Relaxed structures: Fm-3m ZrN(100) on Im-3m W(100)

1 cell of ZrN(100) on 1 of W(100), with [01-1] along [001]; the film is strained by −2.5% and −2.5% in the plane and +0.9% along its normal. The learned potential PET-MAD placed the film on the substrate, for up to three pairs of terminations. DFT then relaxed up to 6 Å on each side of the interface, with the rest of the substrate held and the rest of the film rigid, and the same atoms of each slab alone.

The interface (6 N, 8 W and 6 Zr atoms), relaxed in r2SCAN+rVV10:
20
Lattice="3.1589 0 0 0 3.1589 0 0 0 38.4" pbc="T T F"
W 1.586 1.579 6.91
W 0.002 0.001 8.305
W 1.58 1.579 9.956
W 0 0 11.499
W 1.579 1.58 13.098
W 3.159 0.001 14.652
W 1.579 1.58 16.276
W 3.158 0.001 17.757
Zr 1.579 1.581 19.689
N 3.158 0.002 19.937
N 1.579 1.581 22.106
Zr 3.158 0.002 22.172
N 3.158 0.002 24.483
Zr 1.579 1.581 24.483
Zr 3.158 0.002 26.795
N 1.579 1.581 26.795
N 0.001 0.001 29.122
Zr 1.578 1.58 29.088
Zr 0 0.002 31.295
N 1.582 1.583 31.52

The strained slab of Fm-3m ZrN(100) alone (6 N and 6 Zr atoms), relaxed in r2SCAN+rVV10:
12
Lattice="3.1589 0 0 0 3.1589 0 0 0 25.6" pbc="T T F"
N 3.157 0.003 6.959
Zr 1.577 1.583 7.142
N 1.577 1.583 9.337
Zr 3.157 0.004 9.36
N 3.157 0.004 11.644
Zr 1.577 1.584 11.644
Zr 3.157 0.004 13.956
N 1.577 1.584 13.956
Zr 1.576 1.582 16.249
N 3.158 0.003 16.282
Zr 3.158 0.005 18.456
N 1.581 1.585 18.681
